Relaxed structures from a DFT study of Sc(C2H5)Cl2 adsorbed on Al/Sc-terminated Al3Sc(111)

They can include metastable forms and reference structures, such as a clean host or a free molecule. Learned potentials proposed many of the starting structures, and made any amorphous part.

A slab (Al48C2Cl2H5Sc17), relaxed in rev-vdW-DF2 with the first 32 atoms held:
74
Lattice="11.5808 0 0 -5.7904 10.0292 0 0 0 25" pbc="T T F"
Sc 0 0 6
Al 2.895 0 6
Sc 5.79 0 6
Al 8.686 0 6
Al -1.448 2.507 6
Al 1.448 2.507 6
Al 4.343 2.507 6
Al 7.238 2.507 6
Sc -2.895 5.015 6
Al 0 5.015 6
Sc 2.895 5.015 6
Al 5.79 5.015 6
Al -4.343 7.522 6
Al -1.448 7.522 6
Al 1.448 7.522 6
Al 4.343 7.522 6
Al 1.448 0.836 8.364
Al 4.343 0.836 8.364
Al 7.238 0.836 8.364
Al 10.133 0.836 8.364
Sc 0 3.343 8.364
Al 2.895 3.343 8.364
Sc 5.79 3.343 8.364
Al 8.686 3.343 8.364
Al -1.448 5.85 8.364
Al 1.448 5.85 8.364
Al 4.343 5.85 8.364
Al 7.238 5.85 8.364
Sc -2.895 8.358 8.364
Al 0 8.358 8.364
Sc 2.895 8.358 8.364
Al 5.79 8.358 8.364
Sc 2.888 1.671 10.705
Sc 8.68 1.684 10.697
Sc -0.018 6.68 10.68
Sc 5.794 6.685 10.694
Al 1.442 9.213 10.749
Al 0.007 1.698 10.797
Al 5.773 1.69 10.829
Al -1.425 4.157 10.758
Al 1.439 4.161 10.81
Al 4.341 4.163 10.821
Al 7.187 4.155 10.771
Al -2.905 6.729 10.765
Al 2.904 6.681 10.75
Al -4.322 9.194 10.795
Al -1.472 9.197 10.817
Al 4.325 9.186 10.771
Al 1.455 7.538 12.918
Al 8.712 0.01 13.088
Sc 8.669 5.008 13.052
Al 4.372 7.541 13.097
Al -1.438 2.54 13.199
Al 7.216 2.544 13.206
Al -0.064 4.971 13.166
Al 5.8 4.98 13.195
Al -4.312 7.525 13.195
Al -1.509 7.49 13.182
Al -2.895 10.014 13.246
Sc 5.781 10.023 13.223
Al 1.445 2.52 13.259
Al 4.344 2.522 13.269
Sc 2.877 5.092 13.359
Sc 0.056 9.983 13.366
Sc 2.65 8.219 15.412
H 6.184 9.192 15.44
H 11.066 0.75 15.456
Cl 2.608 5.753 15.85
Cl 0.515 9.456 15.856
C 5.542 9.872 16.048
C 4.295 9.152 16.532
H 0.424 0.219 16.841
H 4.581 8.289 17.172
H 3.697 9.829 17.182

A slab (Al48C2Cl2H5Sc17), relaxed in rev-vdW-DF2 with the first 32 atoms held:
74
Lattice="11.5808 0 0 -5.7904 10.0292 0 0 0 25" pbc="T T F"
Sc 0 0 6
Al 2.895 0 6
Sc 5.79 0 6
Al 8.686 0 6
Al -1.448 2.507 6
Al 1.448 2.507 6
Al 4.343 2.507 6
Al 7.238 2.507 6
Sc -2.895 5.015 6
Al 0 5.015 6
Sc 2.895 5.015 6
Al 5.79 5.015 6
Al -4.343 7.522 6
Al -1.448 7.522 6
Al 1.448 7.522 6
Al 4.343 7.522 6
Al 1.448 0.836 8.364
Al 4.343 0.836 8.364
Al 7.238 0.836 8.364
Al 10.133 0.836 8.364
Sc 0 3.343 8.364
Al 2.895 3.343 8.364
Sc 5.79 3.343 8.364
Al 8.686 3.343 8.364
Al -1.448 5.85 8.364
Al 1.448 5.85 8.364
Al 4.343 5.85 8.364
Al 7.238 5.85 8.364
Sc -2.895 8.358 8.364
Al 0 8.358 8.364
Sc 2.895 8.358 8.364
Al 5.79 8.358 8.364
Sc 2.891 1.675 10.679
Sc 8.682 1.674 10.69
Sc -0.003 6.695 10.713
Sc 5.787 6.681 10.677
Al -0.004 1.718 10.764
Al -1.466 4.171 10.789
Al 1.455 4.17 10.789
Al 4.354 4.168 10.849
Al -2.92 6.675 10.774
Al 2.915 6.673 10.771
Al -4.311 9.173 10.759
Al -1.462 9.215 10.769
Al 1.452 9.219 10.768
Al 4.3 9.171 10.765
Al 5.788 1.693 10.859
Al 7.215 4.165 10.863
Sc 11.574 0.005 13.04
Al -0.007 4.857 13.015
Al -1.627 7.622 12.969
Al 1.624 7.627 12.968
Al 2.841 0.015 13.196
Al 8.707 0.018 13.231
Al 1.437 2.464 13.194
Al 10.141 2.484 13.2
Al 4.391 7.549 13.198
Al 7.196 7.566 13.183
Al 4.348 2.503 13.261
Al 7.219 2.497 13.298
Al 5.78 4.994 13.255
Sc -0.009 9.895 13.332
Sc -2.819 5.07 13.392
Sc 2.815 5.062 13.38
Sc 0.009 6.842 15.137
H 5.57 0.089 15.547
C -0.2 9.019 15.747
Cl 2.074 5.484 15.797
Cl -2.074 5.615 15.834
H -1.219 8.816 16.142
H 1.85 9.098 16.521
C 0.85 8.766 16.839
H 0.968 7.689 17.112
H 0.605 9.252 17.797

A slab (Al48C2Cl2H5Sc17), relaxed in rev-vdW-DF2 with the first 32 atoms held:
74
Lattice="11.5808 0 0 -5.7904 10.0292 0 0 0 25" pbc="T T F"
Sc 0 0 6
Al 2.895 0 6
Sc 5.79 0 6
Al 8.686 0 6
Al -1.448 2.507 6
Al 1.448 2.507 6
Al 4.343 2.507 6
Al 7.238 2.507 6
Sc -2.895 5.015 6
Al 0 5.015 6
Sc 2.895 5.015 6
Al 5.79 5.015 6
Al -4.343 7.522 6
Al -1.448 7.522 6
Al 1.448 7.522 6
Al 4.343 7.522 6
Al 1.448 0.836 8.364
Al 4.343 0.836 8.364
Al 7.238 0.836 8.364
Al 10.133 0.836 8.364
Sc 0 3.343 8.364
Al 2.895 3.343 8.364
Sc 5.79 3.343 8.364
Al 8.686 3.343 8.364
Al -1.448 5.85 8.364
Al 1.448 5.85 8.364
Al 4.343 5.85 8.364
Al 7.238 5.85 8.364
Sc -2.895 8.358 8.364
Al 0 8.358 8.364
Sc 2.895 8.358 8.364
Al 5.79 8.358 8.364
Al -0.003 1.661 10.745
Sc 2.899 1.671 10.685
Sc 8.662 1.659 10.675
Al -1.462 4.189 10.734
Al 1.45 4.186 10.748
Sc -0.002 6.713 10.673
Sc 5.789 6.686 10.714
Al 5.781 1.721 10.772
Al 4.357 4.19 10.823
Al 7.211 4.181 10.837
Al -2.911 6.708 10.844
Al 2.913 6.703 10.82
Al -4.347 9.177 10.83
Al -1.5 9.173 10.777
Al 1.476 9.175 10.761
Al 4.336 9.169 10.823
Al 10.108 2.512 12.935
Al 1.429 2.51 12.992
Al -0.02 5.051 12.951
Sc -0.013 10.027 13.057
Al 4.38 2.502 13.183
Al 7.193 2.484 13.207
Al -1.458 7.552 13.236
Al 1.454 7.577 13.171
Al -2.883 9.999 13.199
Al 2.842 9.988 13.172
Al 5.788 4.996 13.288
Al -4.334 7.526 13.304
Al 4.337 7.524 13.289
Sc -0.016 0.088 13.391
Sc -2.803 4.948 13.377
Sc 2.818 4.975 13.381
Sc -0.186 3.457 15.261
H 8.438 4.901 15.605
C -2.184 4.368 15.814
Cl 2.047 4.583 15.823
Cl -0.197 1.008 15.856
H 9.058 3.387 16.214
H -1.266 6.197 16.591
C -1.443 5.157 16.902
H -0.43 4.753 17.155
H -1.965 5.161 17.873

A slab (Al48C2Cl2H5Sc17), relaxed in rev-vdW-DF2 with the first 32 atoms held:
74
Lattice="11.5808 0 0 -5.7904 10.0292 0 0 0 25" pbc="T T F"
Sc 0 0 6
Al 2.895 0 6
Sc 5.79 0 6
Al 8.686 0 6
Al -1.448 2.507 6
Al 1.448 2.507 6
Al 4.343 2.507 6
Al 7.238 2.507 6
Sc -2.895 5.015 6
Al 0 5.015 6
Sc 2.895 5.015 6
Al 5.79 5.015 6
Al -4.343 7.522 6
Al -1.448 7.522 6
Al 1.448 7.522 6
Al 4.343 7.522 6
Al 1.448 0.836 8.364
Al 4.343 0.836 8.364
Al 7.238 0.836 8.364
Al 10.133 0.836 8.364
Sc 0 3.343 8.364
Al 2.895 3.343 8.364
Sc 5.79 3.343 8.364
Al 8.686 3.343 8.364
Al -1.448 5.85 8.364
Al 1.448 5.85 8.364
Al 4.343 5.85 8.364
Al 7.238 5.85 8.364
Sc -2.895 8.358 8.364
Al 0 8.358 8.364
Sc 2.895 8.358 8.364
Al 5.79 8.358 8.364
Sc 2.886 1.671 10.714
Sc 8.681 1.674 10.684
Sc 0.002 6.692 10.676
Sc 5.786 6.688 10.684
Al -0.026 1.675 10.772
Al 5.803 1.668 10.791
Al -1.412 4.159 10.761
Al 1.443 4.206 10.772
Al 4.342 4.197 10.785
Al 7.197 4.157 10.763
Al -2.896 6.732 10.763
Al -4.363 9.179 10.766
Al -1.425 9.184 10.773
Al 2.895 6.715 10.858
Al 1.462 9.191 10.853
Al 4.322 9.187 10.86
Al 1.267 2.616 12.975
Al 4.478 2.591 13.014
Sc 8.684 5.01 13.04
Al -2.895 9.828 12.965
Al 7.268 2.533 13.204
Al 10.097 2.533 13.224
Al -0.056 5.032 13.183
Al 5.823 5.019 13.187
Al -1.45 7.466 13.199
Al 7.245 7.485 13.202
Sc 0.12 0.063 13.333
Al 1.459 7.546 13.255
Al 4.343 7.544 13.279
Al 2.903 10.027 13.28
Sc 5.7 0.045 13.396
Sc 2.893 4.93 13.376
Sc 2.756 1.61 15.137
H 5.841 9.777 15.549
C 0.979 0.335 15.747
Cl 4.857 0.415 15.833
Cl 2.913 4.077 15.797
H -4.114 9.598 16.152
H -0.15 2.055 16.499
C 0.655 1.379 16.825
H 1.513 2.045 17.086
H 0.369 0.931 17.791

A slab (Al48C2Cl2H5Sc17), relaxed in rev-vdW-DF2 with the first 32 atoms held:
74
Lattice="11.5808 0 0 -5.7904 10.0292 0 0 0 25" pbc="T T F"
Sc 0 0 6
Al 2.895 0 6
Sc 5.79 0 6
Al 8.686 0 6
Al -1.448 2.507 6
Al 1.448 2.507 6
Al 4.343 2.507 6
Al 7.238 2.507 6
Sc -2.895 5.015 6
Al 0 5.015 6
Sc 2.895 5.015 6
Al 5.79 5.015 6
Al -4.343 7.522 6
Al -1.448 7.522 6
Al 1.448 7.522 6
Al 4.343 7.522 6
Al 1.448 0.836 8.364
Al 4.343 0.836 8.364
Al 7.238 0.836 8.364
Al 10.133 0.836 8.364
Sc 0 3.343 8.364
Al 2.895 3.343 8.364
Sc 5.79 3.343 8.364
Al 8.686 3.343 8.364
Al -1.448 5.85 8.364
Al 1.448 5.85 8.364
Al 4.343 5.85 8.364
Al 7.238 5.85 8.364
Sc -2.895 8.358 8.364
Al 0 8.358 8.364
Sc 2.895 8.358 8.364
Al 5.79 8.358 8.364
Sc 2.888 1.67 10.675
Sc 8.684 1.671 10.687
Sc -0.007 6.686 10.685
Sc 5.784 6.693 10.691
Al -0.012 1.684 10.785
Al 5.802 1.659 10.77
Al -1.417 4.161 10.757
Al 1.431 4.178 10.808
Al 4.332 4.202 10.767
Al 7.194 4.157 10.762
Al -2.899 6.73 10.761
Al 2.885 6.705 10.847
Al -4.346 9.184 10.782
Al -1.456 9.184 10.809
Al 1.45 9.184 10.838
Al 4.311 9.18 10.828
Al 4.461 2.582 12.947
Sc -2.894 5.018 13.041
Al 1.335 2.524 13.096
Al -2.942 9.925 13.091
Al -1.466 2.541 13.191
Al 7.267 2.549 13.19
Al -0.043 5.005 13.19
Al 5.829 5.011 13.183
Al -4.332 7.505 13.197
Al -1.466 7.491 13.204
Al 4.311 7.519 13.249
Al 2.866 10.004 13.232
Sc 0.003 0.004 13.253
Al 1.445 7.534 13.25
Sc 5.713 0.052 13.373
Sc 2.9 4.928 13.369
Sc 3.086 1.785 15.323
H 11.108 0.792 15.445
H 6.225 9.229 15.438
Cl 5.204 0.545 15.849
Cl 3.077 4.237 15.848
C 0.195 0.115 16.03
C 1.458 0.832 16.464
H 5.341 9.773 16.848
H 2.088 0.156 17.082
H 1.202 1.7 17.111
